Relaxed structures: Fm-3m KF(100) on P4/mbm RbAlF4(001)

2 cells of KF(100) on 1 of RbAlF4(001), with [010] along [100]; the film is strained by −3.8% and −3.8% in the plane and +1.5% along its normal. The learned potential PET-MAD placed the film on the substrate, for up to three pairs of terminations. DFT then relaxed up to 6 Å on each side of the interface, with the rest of the substrate held and the rest of the film rigid, and the same atoms of each slab alone.

The interface (6 Al, 38 F, 14 K and 6 Rb atoms), relaxed in r2SCAN+rVV10:
64
Lattice="5.0745 0 0 0 5.0745 0 0 0 50.4" pbc="T T F"
Rb 5.069 2.533 7.005
F 2.532 2.54 7.804
F 5.064 5.07 7.803
F 1.499 1.03 9.572
F 4.051 1.52 9.568
Al 2.531 2.537 9.572
F 1.009 3.552 9.571
F 3.562 4.043 9.582
Al 5.068 5.074 9.572
F 5.071 0.003 11.334
F 2.53 2.534 11.335
Rb 2.537 0 12.721
Rb 0 2.537 12.721
F 0 0 14.075
F 2.537 2.537 14.075
Al 0 0 15.837
F 1.515 1.022 15.837
F 4.053 1.515 15.837
Al 2.537 2.537 15.837
F 1.022 3.559 15.837
F 3.559 4.053 15.837
F 0 0 17.6
F 2.537 2.537 17.6
Rb 2.537 0 18.954
Rb 0 2.537 18.954
F 5.066 0.011 20.322
F 2.55 2.524 20.322
F 1.516 1.015 22.077
F 4.036 1.495 22.098
Al 2.535 2.533 22.087
F 1.034 3.568 22.052
F 3.557 4.049 22.075
Al -0.001 5.069 22.087
F 2.52 2.546 23.853
F 0.01 5.05 23.853
Rb 2.548 0.008 24.593
K 2.55 2.52 27.252
K 0.014 5.049 27.254
F 2.552 5.056 27.331
F 0.013 2.512 27.37
F 2.554 2.514 29.937
F 0.018 5.048 29.938
K 0.017 2.51 29.976
K 2.555 5.051 29.979
F 0.02 2.51 32.642
K 2.557 2.51 32.642
K 0.02 5.047 32.642
F 2.557 5.047 32.642
K 0.02 2.51 35.32
F 2.557 2.51 35.32
F 0.02 5.047 35.32
K 2.557 5.047 35.32
F 0.02 2.51 37.998
K 2.557 2.51 37.998
K 0.02 5.047 37.998
F 2.557 5.047 37.998
K 0.028 2.517 40.68
F 2.565 2.517 40.685
F 0.027 5.055 40.685
K 2.566 5.054 40.68
F 0.019 2.51 43.342
F 2.556 5.047 43.342
K 2.557 2.51 43.365
K 0.019 5.047 43.365

The strained slab of Fm-3m KF(100) alone (14 F and 14 K atoms), relaxed in r2SCAN+rVV10:
28
Lattice="5.0745 0 0 0 5.0745 0 0 0 30.24" pbc="T T F"
F 0.036 2.499 7.093
K 2.572 2.501 7.068
K 0.036 5.039 7.08
F 2.576 5.035 7.101
K 0.026 2.5 9.765
F 2.561 2.497 9.76
F 0.025 5.035 9.768
K 2.561 5.037 9.776
F 0.028 2.503 12.45
K 2.565 2.503 12.45
K 0.028 5.041 12.45
F 2.565 5.041 12.45
K 0.028 2.503 15.128
F 2.565 2.503 15.128
F 0.028 5.041 15.128
K 2.565 5.041 15.128
F 0.028 2.503 17.805
K 2.565 2.503 17.805
K 0.028 5.041 17.805
F 2.565 5.041 17.805
K 0.036 2.51 20.487
F 2.573 2.511 20.492
F 0.035 5.048 20.492
K 2.573 5.048 20.487
F 0.026 2.503 23.15
F 2.564 5.04 23.15
K 2.564 2.503 23.172
K 0.027 5.04 23.172
